Relaxed structures: Fm-3m MgO(100) on R-3m KHoS2(0001)

10 cells of MgO(100) on 6 of KHoS2(0001), with [001] along [1-210]; the film is strained by −0.7% and −4.4% in the plane and +1.7% along its normal. The learned potential PET-MAD placed the film on the substrate, for up to three pairs of terminations. DFT then relaxed up to 6 Å on each side of the interface, with the rest of the substrate held and the rest of the film rigid, and the same atoms of each slab alone.

The interface (18 Ho, 18 K, 90 Mg, 90 O and 36 S atoms), relaxed in r2SCAN+rVV10:
252
Lattice="-7.9991 0 0 -1.9998 -10.3911 0 0 0 56" pbc="T T F"
K -8.024 -6.943 7.078
K -2.024 -3.479 7.078
K -4.024 -0.015 7.078
S -6.005 -8.084 8.928
S -8.005 -4.621 8.928
S -2.006 -1.157 8.928
S -1.997 -8.079 8.963
S -3.997 -4.615 8.963
S -5.997 -1.152 8.963
Ho -3.986 -9.231 10.416
Ho -5.986 -5.767 10.416
Ho -7.986 -2.304 10.416
Ho -8.02 -9.248 10.459
Ho -2.02 -5.784 10.459
Ho -4.02 -2.32 10.459
S -5.986 -10.381 11.937
S -7.985 -6.918 11.937
S -4.015 -6.935 11.939
S -6.014 -3.471 11.939
S -1.986 -3.454 11.937
S -0.015 -0.007 11.939
K -5.999 -8.082 14.073
K -2 -8.082 14.073
K -7.999 -4.618 14.073
K -4 -4.618 14.073
K -5.999 -1.155 14.073
K -2 -1.155 14.073
S -7.999 -9.237 16.234
S -4 -9.237 16.234
S -5.999 -5.773 16.234
S -2 -5.773 16.234
S -7.999 -2.309 16.234
S -4 -2.309 16.234
Ho -7.999 -6.927 17.709
Ho -4 -6.927 17.709
Ho -5.999 -3.464 17.709
Ho -2 -3.464 17.709
Ho -4 0 17.709
Ho 0 0 17.709
S -5.999 -8.082 19.184
S -2 -8.082 19.184
S -7.999 -4.618 19.184
S -4 -4.618 19.184
S -5.999 -1.155 19.184
S -2 -1.155 19.184
K -7.999 -9.237 21.345
K -4 -9.237 21.345
K -5.999 -5.773 21.345
K -2 -5.773 21.345
K -7.999 -2.309 21.345
K -4 -2.309 21.345
S -9.985 -10.382 23.526
S -8.01 -6.933 23.525
S -3.985 -6.919 23.523
S -5.987 -3.453 23.525
S -2.011 -3.468 23.524
S -4.013 -0.006 23.526
Ho -5.979 -8.069 24.989
Ho -2.016 -8.091 25.023
Ho -7.98 -4.604 24.991
Ho -4.018 -4.627 25.018
Ho -6.021 -1.163 25.027
Ho -1.981 -1.142 24.99
S -7.992 -9.231 26.502
S -3.997 -9.233 26.473
S -5.997 -5.769 26.471
S -1.998 -5.769 26.497
S -8.004 -2.308 26.479
S -3.998 -2.304 26.497
K -5.964 -10.377 28.342
K -7.974 -6.904 28.336
K -2.005 -3.457 28.342
O -8.961 -9.917 31.837
O -4.969 -9.918 31.789
Mg -2.961 -9.915 31.824
O -6.966 -7.836 31.789
Mg -4.958 -7.832 31.834
O -2.961 -7.84 31.837
O -8.957 -5.762 31.791
O -4.961 -5.759 31.837
Mg -2.965 -5.768 31.837
O -6.962 -3.682 31.837
Mg -4.963 -3.684 31.825
O -2.954 -3.682 31.785
Mg -6.962 -1.604 31.825
O -4.958 -1.6 31.814
O -0.966 -1.607 31.819
Mg -6.97 -9.916 31.883
Mg -8.968 -7.847 31.872
Mg -6.954 -5.752 31.866
Mg -0.954 -3.681 31.883
Mg -2.962 -1.604 31.874
Mg -8.966 -9.921 33.976
O -6.959 -9.915 33.982
Mg -4.959 -9.913 33.977
O -2.966 -9.918 33.98
O -8.958 -7.837 33.983
Mg -6.96 -7.836 33.982
O -4.966 -7.841 33.977
Mg -2.965 -7.84 33.971
Mg -8.962 -5.762 33.982
O -6.964 -5.762 33.982
Mg -4.959 -5.759 33.97
O -2.958 -5.758 33.978
Mg -6.956 -3.678 33.975
O -4.957 -3.68 33.979
Mg -2.964 -3.685 33.978
O -0.964 -3.684 33.982
O -6.961 -1.604 33.983
Mg -4.965 -1.608 33.975
O -2.962 -1.604 33.979
Mg -0.959 -1.599 33.975
O -8.961 -9.916 36.117
Mg -6.962 -9.917 36.119
O -4.962 -9.917 36.117
Mg -2.962 -9.916 36.118
Mg -8.962 -7.839 36.119
O -6.961 -7.838 36.118
Mg -4.961 -7.838 36.118
O -2.962 -7.838 36.116
O -8.961 -5.76 36.118
Mg -6.961 -5.759 36.119
O -4.961 -5.76 36.115
Mg -2.962 -5.76 36.118
O -6.961 -3.682 36.117
Mg -4.961 -3.682 36.118
O -2.961 -3.682 36.117
Mg -0.962 -3.681 36.119
Mg -6.961 -1.604 36.118
O -4.961 -1.603 36.117
Mg -2.962 -1.603 36.119
O -0.962 -1.604 36.117
Mg -8.961 -9.916 38.254
O -6.961 -9.916 38.254
Mg -4.962 -9.916 38.254
O -2.962 -9.916 38.254
O -8.961 -7.838 38.254
Mg -6.961 -7.838 38.254
O -4.961 -7.838 38.254
Mg -2.962 -7.838 38.254
Mg -8.961 -5.76 38.254
O -6.961 -5.76 38.254
Mg -4.962 -5.76 38.254
O -2.962 -5.76 38.254
Mg -6.961 -3.682 38.254
O -4.961 -3.682 38.254
Mg -2.962 -3.682 38.254
O -0.962 -3.682 38.254
O -6.961 -1.603 38.254
Mg -4.962 -1.603 38.254
O -2.962 -1.603 38.254
Mg -0.962 -1.603 38.254
O -8.961 -9.916 40.383
Mg -6.961 -9.916 40.383
O -4.962 -9.916 40.383
Mg -2.962 -9.916 40.383
Mg -8.961 -7.838 40.383
O -6.961 -7.838 40.383
Mg -4.961 -7.838 40.383
O -2.962 -7.838 40.383
O -8.961 -5.76 40.383
Mg -6.961 -5.76 40.383
O -4.962 -5.76 40.383
Mg -2.962 -5.76 40.383
O -6.961 -3.682 40.383
Mg -4.961 -3.682 40.383
O -2.962 -3.682 40.383
Mg -0.962 -3.682 40.383
Mg -6.961 -1.603 40.383
O -4.962 -1.603 40.383
Mg -2.962 -1.603 40.383
O -0.962 -1.603 40.383
Mg -8.961 -9.916 42.511
O -6.961 -9.916 42.511
Mg -4.962 -9.916 42.511
O -2.962 -9.916 42.511
O -8.961 -7.838 42.511
Mg -6.961 -7.838 42.511
O -4.961 -7.838 42.511
Mg -2.962 -7.838 42.511
Mg -8.961 -5.76 42.511
O -6.961 -5.76 42.511
Mg -4.962 -5.76 42.511
O -2.962 -5.76 42.511
Mg -6.961 -3.682 42.511
O -4.961 -3.682 42.511
Mg -2.962 -3.682 42.511
O -0.962 -3.682 42.511
O -6.961 -1.603 42.511
Mg -4.962 -1.603 42.511
O -2.962 -1.603 42.511
Mg -0.962 -1.603 42.511
O -8.962 -9.918 44.623
Mg -6.962 -9.918 44.644
O -4.963 -9.918 44.623
Mg -2.962 -9.918 44.644
Mg -8.962 -7.84 44.644
O -6.962 -7.84 44.623
Mg -4.962 -7.84 44.644
O -2.963 -7.84 44.623
O -8.962 -5.761 44.623
Mg -6.962 -5.761 44.644
O -4.963 -5.761 44.623
Mg -2.962 -5.761 44.644
O -6.962 -3.683 44.623
Mg -4.962 -3.683 44.644
O -2.963 -3.683 44.623
Mg -0.963 -3.683 44.644
Mg -6.962 -1.605 44.644
O -4.963 -1.605 44.623
Mg -2.962 -1.605 44.644
O -0.963 -1.605 44.623
O -6.963 -9.919 46.748
O -2.964 -9.919 46.748
O -8.963 -7.841 46.748
O -4.963 -7.841 46.748
O -6.963 -5.762 46.748
O -2.964 -5.762 46.748
O -4.963 -3.684 46.748
O -0.964 -3.684 46.748
O -6.963 -1.606 46.748
O -2.964 -1.606 46.748
Mg -8.963 -9.918 46.767
Mg -4.963 -9.918 46.767
Mg -6.963 -7.84 46.767
Mg -2.963 -7.84 46.767
Mg -8.963 -5.762 46.767
Mg -4.963 -5.762 46.767
Mg -6.963 -3.684 46.767
Mg -2.963 -3.684 46.767
Mg -4.963 -1.605 46.767
Mg -0.964 -1.605 46.767
O -8.962 -9.92 48.899
Mg -6.963 -9.92 48.888
O -4.963 -9.92 48.899
Mg -2.963 -9.92 48.888
Mg -8.963 -7.842 48.888
O -6.963 -7.842 48.899
Mg -4.963 -7.842 48.888
O -2.963 -7.842 48.899
O -8.962 -5.763 48.899
Mg -6.963 -5.763 48.888
O -4.963 -5.763 48.899
Mg -2.963 -5.763 48.888
O -6.963 -3.685 48.899
Mg -4.963 -3.685 48.888
O -2.963 -3.685 48.899
Mg -0.963 -3.685 48.888
Mg -6.963 -1.607 48.888
O -4.963 -1.607 48.899
Mg -2.963 -1.607 48.888
O -0.963 -1.607 48.899

The strained slab of Fm-3m MgO(100) alone (90 Mg and 90 O atoms), relaxed in r2SCAN+rVV10:
180
Lattice="-7.9991 0 0 -1.9998 -10.3911 0 0 0 30.24" pbc="T T F"
O -8.96 -9.913 6.563
Mg -6.96 -9.913 6.6
O -4.96 -9.913 6.563
Mg -2.961 -9.913 6.6
Mg -8.96 -7.835 6.6
O -6.96 -7.835 6.563
Mg -4.96 -7.835 6.6
O -2.961 -7.835 6.563
O -8.96 -5.757 6.563
Mg -6.96 -5.757 6.6
O -4.96 -5.757 6.563
Mg -2.961 -5.757 6.6
O -6.96 -3.679 6.563
Mg -4.96 -3.678 6.6
O -2.961 -3.679 6.563
Mg -0.961 -3.678 6.6
Mg -6.96 -1.6 6.6
O -4.96 -1.6 6.563
Mg -2.961 -1.6 6.6
O -0.961 -1.6 6.563
Mg -8.96 -9.913 8.717
O -6.96 -9.913 8.723
Mg -4.96 -9.913 8.717
O -2.961 -9.913 8.723
O -8.96 -7.835 8.723
Mg -6.96 -7.835 8.717
O -4.96 -7.835 8.723
Mg -2.961 -7.835 8.717
Mg -8.96 -5.757 8.717
O -6.96 -5.757 8.723
Mg -4.96 -5.757 8.717
O -2.961 -5.757 8.723
Mg -6.96 -3.678 8.717
O -4.96 -3.678 8.723
Mg -2.961 -3.678 8.717
O -0.961 -3.678 8.723
O -6.96 -1.6 8.723
Mg -4.96 -1.6 8.717
O -2.961 -1.6 8.723
Mg -0.961 -1.6 8.717
O -8.96 -9.913 10.856
Mg -6.96 -9.913 10.856
O -4.96 -9.913 10.856
Mg -2.961 -9.913 10.856
Mg -8.96 -7.835 10.856
O -6.96 -7.835 10.856
Mg -4.96 -7.835 10.856
O -2.961 -7.835 10.856
O -8.96 -5.756 10.856
Mg -6.96 -5.756 10.856
O -4.96 -5.756 10.856
Mg -2.961 -5.756 10.856
O -6.96 -3.678 10.856
Mg -4.96 -3.678 10.856
O -2.961 -3.678 10.856
Mg -0.961 -3.678 10.856
Mg -6.96 -1.6 10.856
O -4.96 -1.6 10.856
Mg -2.961 -1.6 10.856
O -0.961 -1.6 10.856
Mg -8.96 -9.913 12.991
O -6.96 -9.913 12.991
Mg -4.96 -9.913 12.991
O -2.96 -9.913 12.991
O -8.96 -7.834 12.991
Mg -6.96 -7.834 12.991
O -4.96 -7.834 12.991
Mg -2.96 -7.834 12.991
Mg -8.96 -5.756 12.991
O -6.96 -5.756 12.991
Mg -4.96 -5.756 12.991
O -2.961 -5.756 12.991
Mg -6.96 -3.678 12.991
O -4.96 -3.678 12.991
Mg -2.96 -3.678 12.991
O -0.961 -3.678 12.991
O -6.96 -1.6 12.991
Mg -4.96 -1.6 12.991
O -2.961 -1.6 12.991
Mg -0.961 -1.6 12.991
O -8.96 -9.913 15.12
Mg -6.96 -9.913 15.12
O -4.96 -9.913 15.12
Mg -2.96 -9.913 15.12
Mg -8.96 -7.834 15.12
O -6.96 -7.834 15.12
Mg -4.96 -7.834 15.12
O -2.96 -7.834 15.12
O -8.96 -5.756 15.12
Mg -6.96 -5.756 15.12
O -4.96 -5.756 15.12
Mg -2.961 -5.756 15.12
O -6.96 -3.678 15.12
Mg -4.96 -3.678 15.12
O -2.96 -3.678 15.12
Mg -0.961 -3.678 15.12
Mg -6.96 -1.6 15.12
O -4.96 -1.6 15.12
Mg -2.961 -1.6 15.12
O -0.961 -1.6 15.12
Mg -8.96 -9.913 17.249
O -6.96 -9.913 17.249
Mg -4.96 -9.913 17.249
O -2.96 -9.913 17.249
O -8.96 -7.834 17.249
Mg -6.96 -7.834 17.249
O -4.96 -7.834 17.249
Mg -2.96 -7.834 17.249
Mg -8.96 -5.756 17.249
O -6.96 -5.756 17.249
Mg -4.96 -5.756 17.249
O -2.961 -5.756 17.249
Mg -6.96 -3.678 17.249
O -4.96 -3.678 17.249
Mg -2.96 -3.678 17.249
O -0.961 -3.678 17.249
O -6.96 -1.6 17.249
Mg -4.96 -1.6 17.249
O -2.961 -1.6 17.249
Mg -0.961 -1.6 17.249
O -8.961 -9.914 19.361
Mg -6.961 -9.914 19.381
O -4.961 -9.914 19.361
Mg -2.961 -9.914 19.381
Mg -8.961 -7.836 19.381
O -6.961 -7.836 19.361
Mg -4.961 -7.836 19.381
O -2.962 -7.836 19.361
O -8.961 -5.757 19.361
Mg -6.961 -5.758 19.381
O -4.961 -5.757 19.361
Mg -2.961 -5.758 19.381
O -6.961 -3.679 19.361
Mg -4.961 -3.679 19.381
O -2.962 -3.679 19.361
Mg -0.961 -3.679 19.381
Mg -6.961 -1.601 19.381
O -4.961 -1.601 19.361
Mg -2.961 -1.601 19.381
O -0.962 -1.601 19.361
Mg -8.961 -9.915 21.505
O -6.962 -9.915 21.485
Mg -4.962 -9.915 21.505
O -2.962 -9.915 21.485
O -8.962 -7.837 21.485
Mg -6.962 -7.836 21.505
O -4.962 -7.837 21.485
Mg -2.962 -7.836 21.505
Mg -8.961 -5.758 21.505
O -6.962 -5.759 21.485
Mg -4.962 -5.758 21.505
O -2.962 -5.759 21.485
Mg -6.962 -3.68 21.505
O -4.962 -3.68 21.485
Mg -2.962 -3.68 21.505
O -0.963 -3.68 21.485
O -6.962 -1.602 21.485
Mg -4.962 -1.602 21.505
O -2.963 -1.602 21.485
Mg -0.962 -1.602 21.505
O -8.961 -9.916 23.637
Mg -6.962 -9.916 23.625
O -4.962 -9.916 23.637
Mg -2.962 -9.916 23.625
Mg -8.961 -7.838 23.625
O -6.961 -7.838 23.637
Mg -4.962 -7.838 23.625
O -2.962 -7.838 23.637
O -8.961 -5.76 23.637
Mg -6.962 -5.76 23.625
O -4.962 -5.76 23.637
Mg -2.962 -5.76 23.625
O -6.961 -3.681 23.637
Mg -4.962 -3.681 23.625
O -2.962 -3.681 23.637
Mg -0.962 -3.681 23.625
Mg -6.962 -1.603 23.625
O -4.962 -1.603 23.637
Mg -2.962 -1.603 23.625
O -0.962 -1.603 23.637
